Relaxed structures: Fm-3m Ag(110) on Pm-3m RuAl(110)

1 cell of Ag(110) on 1 of RuAl(110), with [1-10] along [001]; the film is strained by +3.2% and +3.2% in the plane and −2.0% along its normal. The learned potential PET-MAD placed the film on the substrate, for up to three pairs of terminations. DFT then relaxed up to 6 Å on each side of the interface, with the rest of the substrate held and the rest of the film rigid, and the same atoms of each slab alone.

The interface (8 Ag, 6 Al and 6 Ru atoms), relaxed in r2SCAN+rVV10:
20
Lattice="2.9786 0 0 0 4.2124 0 0 0 35.84" pbc="T T F"
Ru 0.003 2.103 6.87
Al 1.492 4.21 6.903
Al 1.491 2.102 8.942
Ru 0.002 4.208 8.976
Ru 0.001 2.105 11.045
Al 1.491 4.211 11.061
Al 1.49 2.106 13.131
Ru 0.001 0 13.172
Ru 0 2.107 15.212
Al 1.489 0 15.297
Al 1.488 2.107 17.227
Ru 2.978 0.001 17.414
Ag 2.974 2.108 19.407
Ag 1.482 0.002 20.572
Ag 2.96 2.107 22.136
Ag 1.468 0.001 23.478
Ag 2.957 2.107 24.924
Ag 1.474 0.001 26.304
Ag 2.961 2.106 27.797
Ag 1.468 0 29.044

The slab of Pm-3m RuAl(110) alone (6 Al and 6 Ru atoms), relaxed in r2SCAN+rVV10:
12
Lattice="2.9786 0 0 0 4.2124 0 0 0 24" pbc="T T F"
Ru 0.003 2.103 6.769
Al 1.492 4.21 6.803
Al 1.491 2.102 8.841
Ru 0.002 4.208 8.875
Ru 0.001 2.105 10.944
Al 1.491 4.211 10.96
Al 1.491 2.105 13.05
Ru 0.002 4.211 13.051
Ru 0.001 2.104 15.136
Al 1.491 4.21 15.153
Ru 0.001 0.001 17.231
Al 1.491 2.107 17.232

The strained slab of Fm-3m Ag(110) alone (8 Ag atoms), relaxed in r2SCAN+rVV10:
8
Lattice="2.9786 0 0 0 4.2124 0 0 0 23.04" pbc="T T F"
Ag 2.953 2.106 6.68
Ag 1.464 0 7.919
Ag 2.954 2.105 9.415
Ag 1.464 4.211 10.787
Ag 2.953 2.104 12.232
Ag 1.47 4.211 13.612
Ag 2.957 2.104 15.105
Ag 1.464 4.21 16.352
